Relaxed structures: P63/mmc Ti2AlN(0001) on I-42d ZnSiAs2(110)

17 cells of Ti2AlN(0001) on 3 of ZnSiAs2(110), with [7-5-20] along [001]; the film is strained by +3.7% and −4.3% in the plane and +0.3% along its normal. The learned potential PET-MAD placed the film on the substrate, for up to three pairs of terminations. DFT then relaxed up to 6 Å on each side of the interface, with the rest of the substrate held and the rest of the film rigid, and the same atoms of each slab alone.

The interface (34 Al, 72 As, 34 N, 36 Si, 68 Ti and 36 Zn atoms), relaxed in r2SCAN+rVV10:
280
Lattice="-8.8246 6.4012 0 -2.5526 -12.8024 0 0 0 50.4" pbc="T T F"
As -7.917 -8.861 7.396
As -10.008 -2.46 7.396
As -3.274 -2.459 7.396
As -5.652 -5.805 7.701
As -7.743 0.596 7.701
As -1.009 0.596 7.701
Zn -3.258 -9.789 8.196
Si -7.723 -6.778 8.218
Zn -5.348 -3.388 8.196
Si -9.814 -0.377 8.218
Si -3.08 -0.377 8.218
Zn -7.439 3.013 8.196
Zn -7.023 -9.53 9.64
Zn -9.114 -3.129 9.64
Zn -2.38 -3.129 9.64
Si -11.342 -6.414 9.728
Si -4.608 -6.414 9.728
As -9.107 -5.607 9.692
As -2.372 -5.607 9.692
Si -6.698 -0.013 9.728
As -4.463 0.794 9.692
As -4.695 -8.779 9.833
As -6.786 -2.377 9.833
As -8.876 4.024 9.833
As -3.602 -11.985 11.686
Si -3.601 -9.62 11.747
As -5.692 -5.583 11.686
Si -5.692 -3.218 11.747
As -7.783 0.818 11.686
Si -7.782 3.183 11.747
Zn -7.993 -6.393 11.75
As -10.188 -2.44 11.763
As -3.454 -2.44 11.763
Zn -10.083 0.008 11.75
Zn -3.349 0.008 11.75
As -5.544 3.961 11.763
As -4.73 -8.842 13.66
Zn -4.643 -6.401 13.71
Si -9.056 -3.201 13.71
Si -2.322 -3.201 13.71
As -6.821 -2.441 13.66
Zn -6.734 0 13.71
Zn 0 0 13.71
Si -4.412 3.201 13.71
As -8.912 3.96 13.66
As -9.084 -5.561 13.76
As -2.35 -5.561 13.76
As -4.441 0.84 13.76
As -8.039 -8.761 15.637
As -10.129 -2.36 15.637
As -3.396 -2.36 15.637
Zn -3.598 -9.602 15.687
Si -8.01 -6.401 15.687
Si -1.276 -6.401 15.687
As -5.776 -5.641 15.737
Zn -5.689 -3.201 15.687
Si -3.367 0 15.687
As -7.866 0.76 15.737
As -1.132 0.76 15.737
Zn -7.779 3.201 15.687
As -9.143 -5.641 17.614
As -2.409 -5.641 17.614
As -4.499 0.76 17.614
As -4.672 -8.761 17.713
Si -4.643 -6.401 17.664
Zn -9.056 -3.201 17.664
Zn -2.322 -3.201 17.664
As -6.762 -2.36 17.713
Si -6.734 0 17.664
Si 0 0 17.664
Zn -4.412 3.201 17.664
As -8.853 4.041 17.713
As -3.627 -11.962 19.591
Si -3.598 -9.602 19.641
Zn -8.01 -6.401 19.641
Zn -1.276 -6.401 19.641
As -5.717 -5.561 19.591
Si -5.689 -3.201 19.641
Zn -3.367 0 19.641
As -7.808 0.841 19.591
Si -7.779 3.201 19.641
As -10.188 -2.441 19.69
As -3.454 -2.441 19.69
As -5.545 3.96 19.69
As -4.73 -8.842 21.568
Zn -4.643 -6.401 21.618
Si -9.056 -3.201 21.618
Si -2.322 -3.201 21.618
As -6.821 -2.441 21.568
Zn -6.734 0 21.618
Zn 0 0 21.618
Si -4.412 3.201 21.618
As -8.912 3.96 21.568
As -9.084 -5.561 21.667
As -2.35 -5.561 21.667
As -4.441 0.84 21.667
As -8.039 -8.761 23.545
As -10.129 -2.36 23.545
As -3.395 -2.36 23.545
Zn -3.598 -9.602 23.595
Si -8.01 -6.401 23.595
Si -1.276 -6.401 23.595
As -5.776 -5.641 23.644
Zn -5.689 -3.201 23.595
Si -3.367 0 23.595
As -7.866 0.76 23.644
As -1.132 0.76 23.644
Zn -7.779 3.201 23.595
Si -4.625 -6.42 25.543
As -9.122 -5.701 25.545
As -2.427 -5.63 25.483
Zn -9.003 -3.287 25.488
Zn -2.359 -3.208 25.582
As -6.797 -2.334 25.6
Si -6.723 0.02 25.563
As -4.456 0.728 25.551
Zn -4.459 3.155 25.575
As -8.905 4.016 25.616
Si -8.817 6.357 25.558
As -4.723 -8.797 25.668
Zn -1.331 -6.48 27.439
As -7.894 0.86 27.428
Si -3.48 -9.706 27.474
Zn -7.912 -6.537 27.5
As -5.66 -5.558 27.45
Si -5.752 -3.151 27.529
As -10.127 -2.492 27.463
As -3.431 -12.081 27.593
As -3.52 -2.5 27.622
Zn -3.265 -0.072 27.558
Si -7.947 3.235 27.619
As -5.671 3.858 27.583
Zn -6.938 0.38 29.547
Zn -4.615 -6.011 29.597
Zn -10.682 -5.61 29.6
As -4.248 0.855 29.62
As -4.088 -9.436 29.735
Si -9.84 -2.917 29.744
As -6.648 -2.5 29.706
Si -5.036 3.09 29.709
As -9.174 3.689 29.7
As -1.858 -6.214 29.781
Si -3.522 -3.286 29.818
As -7.885 -6.153 29.903
Ti -5.448 -10.638 31.564
Ti -2.402 -10.289 31.642
Ti -8.165 -3.551 31.597
Ti -8.929 1.365 31.645
Ti -4.3 -7.951 31.691
Ti -3.193 -5.345 31.708
Ti -5.124 -3.168 31.728
Ti -2.026 -2.788 31.735
Ti -3.973 -0.54 31.704
Ti -0.909 -0.177 31.696
Ti -5.902 1.716 31.711
Ti -7.777 3.973 31.712
Ti -7.376 -8.36 31.778
Ti -6.243 -5.806 31.802
Ti -10.055 -1.24 31.753
Ti -7.052 -0.914 31.752
Ti -9.325 -6.175 31.855
N -3.796 -11.301 32.808
N -5.696 -9.023 32.824
N -2.668 -8.638 32.83
N -4.557 -6.376 32.942
N -1.517 -6 32.91
N -9.574 -4.5 32.869
N -6.523 -4.143 32.882
N -3.443 -3.743 32.939
N -8.42 -1.909 32.866
N -5.393 -1.509 32.859
N -2.327 -1.135 32.859
N -7.297 0.74 32.901
N -4.26 1.119 32.856
N -9.191 2.995 32.888
N -6.146 3.361 32.909
N -8.162 5.619 32.901
N -7.631 -6.75 32.988
Ti -4.053 -9.657 33.998
Ti -10.967 -5.499 34.042
Ti -9.834 -2.876 34.033
Ti -6.783 -2.504 34.045
Ti -3.726 -2.103 34.042
Ti -8.701 -0.246 34.048
Ti -2.6 0.521 34
Ti -7.577 2.38 34.047
Ti -4.512 2.755 34.04
Ti -9.028 -7.788 34.077
Ti -5.958 -7.407 34.074
Ti -2.921 -7.019 34.058
Ti -7.903 -5.108 34.075
Ti -4.844 -4.751 34.066
Ti -1.782 -4.381 34.056
Ti -0.691 -1.755 34.05
Ti -5.653 0.125 34.053
Al -5.468 -10.607 36.287
Al -2.422 -10.23 36.287
Al -7.394 -8.348 36.287
Al -4.348 -7.971 36.287
Al -9.32 -6.088 36.287
Al -6.274 -5.712 36.287
Al -3.228 -5.335 36.287
Al -8.2 -3.453 36.287
Al -5.154 -3.076 36.287
Al -2.108 -2.7 36.287
Al -10.127 -1.193 36.287
Al -7.081 -0.817 36.287
Al -4.035 -0.44 36.287
Al -0.989 -0.064 36.287
Al -9.007 1.442 36.287
Al -5.961 1.819 36.287
Al -7.887 4.078 36.287
Ti -4.061 -9.628 38.498
Ti -9.033 -7.745 38.498
Ti -5.987 -7.369 38.498
Ti -2.941 -6.992 38.498
Ti -10.959 -5.486 38.498
Ti -7.913 -5.11 38.498
Ti -4.868 -4.733 38.498
Ti -1.822 -4.356 38.498
Ti -9.84 -2.85 38.498
Ti -6.794 -2.474 38.498
Ti -3.748 -2.097 38.498
Ti -0.702 -1.721 38.498
Ti -8.72 -0.215 38.498
Ti -5.674 0.162 38.498
Ti -2.628 0.539 38.498
Ti -7.6 2.421 38.498
Ti -4.554 2.798 38.498
N -3.787 -11.269 39.664
N -5.714 -9.01 39.664
N -2.668 -8.633 39.664
N -7.64 -6.75 39.664
N -4.594 -6.374 39.664
N -1.548 -5.997 39.664
N -9.566 -4.491 39.664
N -6.52 -4.115 39.664
N -3.474 -3.738 39.664
N -8.447 -1.855 39.664
N -5.401 -1.479 39.664
N -2.355 -1.102 39.664
N -7.327 0.78 39.664
N -4.281 1.157 39.664
N -9.253 3.04 39.664
N -6.207 3.416 39.664
N -8.133 5.676 39.664
Ti -5.44 -10.65 40.834
Ti -2.394 -10.274 40.834
Ti -7.366 -8.391 40.834
Ti -4.32 -8.014 40.834
Ti -9.292 -6.132 40.834
Ti -6.246 -5.755 40.834
Ti -3.2 -5.379 40.834
Ti -8.172 -3.496 40.834
Ti -5.127 -3.119 40.834
Ti -2.081 -2.743 40.834
Ti -10.099 -1.237 40.834
Ti -7.053 -0.86 40.834
Ti -4.007 -0.484 40.834
Ti -0.961 -0.107 40.834
Ti -8.979 1.399 40.834
Ti -5.933 1.776 40.834
Ti -7.859 4.035 40.834
Al -4.021 -9.68 43.07
Al -8.993 -7.797 43.07
Al -5.948 -7.421 43.07
Al -2.902 -7.044 43.07
Al -10.92 -5.538 43.07
Al -7.874 -5.161 43.07
Al -4.828 -4.785 43.07
Al -1.782 -4.408 43.07
Al -9.8 -2.902 43.07
Al -6.754 -2.526 43.07
Al -3.708 -2.149 43.07
Al -0.662 -1.772 43.07
Al -8.68 -0.266 43.07
Al -5.634 0.11 43.07
Al -2.588 0.487 43.07
Al -7.561 2.369 43.07
Al -4.515 2.746 43.07

The strained slab of P63/mmc Ti2AlN(0001) alone (34 Al, 34 N and 68 Ti atoms), relaxed in r2SCAN+rVV10:
136
Lattice="-8.8246 6.4012 0 -2.5526 -12.8024 0 0 0 25.6" pbc="T T F"
Ti -2.358 -10.43 7.141
Ti -7.33 -8.547 7.141
Ti -4.284 -8.171 7.141
Ti -9.256 -6.288 7.141
Ti -6.21 -5.912 7.141
Ti -3.164 -5.535 7.141
Ti -8.136 -3.652 7.141
Ti -5.09 -3.276 7.141
Ti -2.044 -2.899 7.141
Ti -10.063 -1.393 7.141
Ti -7.017 -1.017 7.141
Ti -3.97 -0.64 7.141
Ti -0.924 -0.264 7.141
Ti -8.943 1.243 7.141
Ti -5.897 1.619 7.141
Ti -2.851 1.996 7.141
Ti -7.823 3.878 7.141
N -3.748 -11.423 8.27
N -5.675 -9.164 8.27
N -2.629 -8.787 8.27
N -7.601 -6.904 8.27
N -4.555 -6.528 8.27
N -1.509 -6.151 8.27
N -9.527 -4.645 8.27
N -6.481 -4.269 8.27
N -3.435 -3.892 8.27
N -8.408 -2.009 8.27
N -5.361 -1.633 8.27
N -2.315 -1.256 8.27
N -7.288 0.627 8.27
N -4.242 1.003 8.27
N -9.214 2.886 8.27
N -6.168 3.262 8.27
N -8.094 5.521 8.27
Ti -4.017 -9.784 9.435
Ti -8.989 -7.902 9.435
Ti -5.943 -7.525 9.435
Ti -2.897 -7.148 9.435
Ti -10.915 -5.642 9.435
Ti -7.869 -5.266 9.435
Ti -4.823 -4.889 9.435
Ti -1.777 -4.513 9.435
Ti -9.795 -3.007 9.435
Ti -6.75 -2.63 9.435
Ti -3.704 -2.253 9.435
Ti -0.658 -1.877 9.435
Ti -8.676 -0.371 9.435
Ti -5.63 0.006 9.435
Ti -2.584 0.382 9.435
Ti -7.556 2.265 9.435
Ti -4.51 2.642 9.435
Al -2.391 -10.37 11.68
Al -7.363 -8.487 11.68
Al -4.317 -8.11 11.68
Al -9.289 -6.228 11.68
Al -6.243 -5.851 11.68
Al -3.197 -5.475 11.68
Al -8.169 -3.592 11.68
Al -5.123 -3.215 11.68
Al -2.078 -2.839 11.68
Al -10.096 -1.333 11.68
Al -7.05 -0.956 11.68
Al -4.004 -0.58 11.68
Al -0.958 -0.203 11.68
Al -8.976 1.303 11.68
Al -5.93 1.68 11.68
Al -2.884 2.056 11.68
Al -7.856 3.939 11.68
Ti -4.03 -9.767 13.89
Ti -9.002 -7.884 13.89
Ti -5.956 -7.508 13.89
Ti -2.91 -7.131 13.89
Ti -10.928 -5.625 13.89
Ti -7.883 -5.249 13.89
Ti -4.837 -4.872 13.89
Ti -1.791 -4.496 13.89
Ti -9.809 -2.989 13.89
Ti -6.763 -2.613 13.89
Ti -3.717 -2.236 13.89
Ti -0.671 -1.86 13.89
Ti -8.689 -0.354 13.89
Ti -5.643 0.023 13.89
Ti -2.597 0.399 13.89
Ti -7.569 2.282 13.89
Ti -4.523 2.659 13.89
N -3.756 -11.408 15.057
N -5.683 -9.149 15.057
N -2.637 -8.772 15.057
N -7.609 -6.889 15.057
N -4.563 -6.513 15.057
N -1.517 -6.136 15.057
N -9.535 -4.63 15.057
N -6.489 -4.254 15.057
N -3.443 -3.877 15.057
N -8.415 -1.994 15.057
N -5.37 -1.618 15.057
N -2.324 -1.241 15.057
N -7.296 0.641 15.057
N -4.25 1.018 15.057
N -9.222 2.901 15.057
N -6.176 3.277 15.057
N -8.102 5.536 15.057
Ti -2.363 -10.413 16.226
Ti -7.335 -8.53 16.226
Ti -4.289 -8.154 16.226
Ti -9.261 -6.271 16.226
Ti -6.215 -5.894 16.226
Ti -3.169 -5.518 16.226
Ti -8.142 -3.635 16.226
Ti -5.096 -3.259 16.226
Ti -2.05 -2.882 16.226
Ti -10.068 -1.376 16.226
Ti -7.022 -0.999 16.226
Ti -3.976 -0.623 16.226
Ti -0.93 -0.246 16.226
Ti -8.948 1.26 16.226
Ti -5.902 1.637 16.226
Ti -2.856 2.013 16.226
Ti -7.828 3.896 16.226
Al -3.99 -9.819 18.463
Al -8.963 -7.936 18.463
Al -5.917 -7.56 18.463
Al -2.871 -7.183 18.463
Al -10.889 -5.677 18.463
Al -7.843 -5.301 18.463
Al -4.797 -4.924 18.463
Al -1.751 -4.548 18.463
Al -9.769 -3.041 18.463
Al -6.723 -2.665 18.463
Al -3.677 -2.288 18.463
Al -0.631 -1.912 18.463
Al -8.649 -0.406 18.463
Al -5.603 -0.029 18.463
Al -2.557 0.348 18.463
Al -7.53 2.23 18.463
Al -4.484 2.607 18.463
